Relaxed crystal structures

CsNa2NbS4 (I-42m), relaxed in r2SCAN+rVV10:
{"group": "I-42m", "cell": {"a": 7.228, "c": 8.843}, "sites": [["Cs", "2a", 0, 0, 0], ["Na", "4d", 0, 0.5, 0.25], ["Nb", "2b", 0, 0, 0.5], ["S", "8i", 0.1827, 0.1827, 0.3513]]}

NaNbO3 (R3c), relaxed in r2SCAN+rVV10:
{"group": "R3c", "cell": {"a": 5.47, "c": 13.707}, "sites": [["Na", "6a", 0, 0, 0.2723], ["Nb", "6a", 0, 0, 0.0122], ["O", "18b", 0.0967, 0.3372, 0.0798]]}

NaNbOCl4 (C2), relaxed in r2SCAN+rVV10:
{"group": "I2", "cell": {"a": 9.784, "b": 3.963, "c": 8.338, "beta": 91.21}, "sites": [["Nb", "2a", 0, 0.07, 0], ["O", "2a", 0, 0.5125, 0], ["Na", "2b", 0.5, 0.0108, 0], ["Cl", "4c", 0.2314, -0.005, 0.0792], ["Cl", "4c", -0.066, 0.0094, 0.2778]]}

NaNbOF4 (Cc), relaxed in r2SCAN+rVV10:
{"group": "Cc", "cell": {"a": 9.106, "b": 6.493, "c": 7.708, "beta": 115.73}, "sites": [["Nb", "4a", 0, -0.0029, 0.028], ["O", "4a", 0, -0.0611, 0.2556], ["Na", "4a", 0.0004, 0.5435, 0.2596], ["F", "4a", 0.0209, 0.7115, -0.0291], ["F", "4a", -0.0208, 0.2932, 0.0356], ["F", "4a", -0.2312, -0.0257, -0.1245], ["F", "4a", 0.2312, 0.0329, 0.1222]]}

NaNbOF4 (C2), relaxed in r2SCAN+rVV10:
{"group": "I2", "cell": {"a": 8.031, "b": 3.908, "c": 6.523, "beta": 95.05}, "sites": [["Nb", "2a", 0, 0.065, 0], ["O", "2a", 0, 0.5222, 0], ["Na", "2b", 0.5, 0.0226, 0], ["F", "4c", 0.2366, 0.0081, 0.0649], ["F", "4c", -0.0351, 0.0166, 0.2899]]}

NaNbO2F2 (P21/c), relaxed in r2SCAN+rVV10:
{"group": "P2_1/c", "cell": {"a": 7.819, "b": 5.355, "c": 7.572, "beta": 101.38}, "sites": [["Na", "4e", 0.1506, 0.228, 0.3707], ["Nb", "4e", 0.3446, 0.7287, 0.1768], ["O", "4e", 0.3236, 0.6432, 0.9413], ["O", "4e", 0.4492, 0.0735, 0.7921], ["F", "4e", 0.1149, 0.5629, 0.1877], ["F", "4e", 0.1921, 0.0286, 0.114]]}

NaNbNF3 (Cmc21), relaxed in r2SCAN+rVV10:
{"group": "Cmc2_1", "cell": {"a": 3.493, "b": 17.792, "c": 5.14}, "sites": [["Na", "4a", 0, 0.1972, 0], ["Nb", "4a", 0, 0.409, 0.0616], ["N", "4a", 0, 0.088, 0.7032], ["F", "4a", 0, 0.3019, 0.2296], ["F", "4a", 0, 0.3381, 0.7648], ["F", "4a", 0, 0.4777, 0.7568]]}

KNbNF3 (Cc), no spin, relaxed in r2SCAN+rVV10:
{"group": "Cc", "cell": {"a": 3.642, "b": 14.957, "c": 6.733, "beta": 90.34}, "sites": [["K", "4a", 0, 0.1567, 0], ["Nb", "4a", 0.0195, 0.4294, 0.0532], ["N", "4a", -0.0058, 0.0339, 0.587], ["F", "4a", 0.4896, 0.0453, 0.868], ["F", "4a", 0.5136, 0.1376, 0.3028], ["F", "4a", 0.5149, 0.1905, 0.6769]]}

NaGeNbO5 (Cc), relaxed in r2SCAN+rVV10:
{"group": "Cc", "cell": {"a": 6.757, "b": 8.91, "c": 7.439, "beta": 114.79}, "sites": [["Na", "4a", 0, 0.1702, 0.255], ["Nb", "4a", 0.5008, 0.0068, 0.5084], ["Ge", "4a", 0.0013, 0.1852, 0.74], ["O", "4a", 0.5027, 0.0706, 0.7433], ["O", "4a", 0.1956, 0.064, 0.9054], ["O", "4a", 0.8068, 0.0644, 0.5732], ["O", "4a", 0.3953, 0.2037, 0.3729], ["O", "4a", 0.6064, 0.2027, 0.1076]]}

NaNbO2F2 (Pc), no spin, relaxed in r2SCAN+rVV10:
{"group": "Pc", "cell": {"a": 5.854, "b": 5.016, "c": 5.585, "beta": 107.9}, "sites": [["Na", "2a", 0, 0.2488, 0], ["Nb", "2a", 0.4932, 0.2453, 0.5311], ["O", "2a", 0.3902, 0.0351, 0.1858], ["O", "2a", 0.5957, 0.4718, 0.8014], ["F", "2a", 0.1695, 0.4004, 0.3936], ["F", "2a", 0.8205, 0.1009, 0.5984]]}

NaNbO2F2 (Pc), relaxed in r2SCAN+rVV10:
{"group": "Pc", "cell": {"a": 5.853, "b": 5.016, "c": 5.584, "beta": 107.89}, "sites": [["Na", "2a", 0, 0.2488, 0], ["Nb", "2a", 0.4932, 0.2452, 0.5312], ["O", "2a", 0.3902, 0.0352, 0.1858], ["O", "2a", 0.5956, 0.4716, 0.8016], ["F", "2a", 0.1693, 0.4003, 0.3938], ["F", "2a", 0.8205, 0.1009, 0.5983]]}

NaNbO2F2 (Pc), relaxed in r2SCAN:
{"group": "Pc", "cell": {"a": 5.921, "b": 5.029, "c": 5.613, "beta": 107.95}, "sites": [["Na", "2a", 0, 0.2475, 0], ["Nb", "2a", 0.4913, 0.2456, 0.533], ["O", "2a", 0.3891, 0.031, 0.1889], ["O", "2a", 0.5921, 0.4745, 0.7986], ["F", "2a", 0.1709, 0.4008, 0.3929], ["F", "2a", 0.815, 0.1001, 0.5993]]}
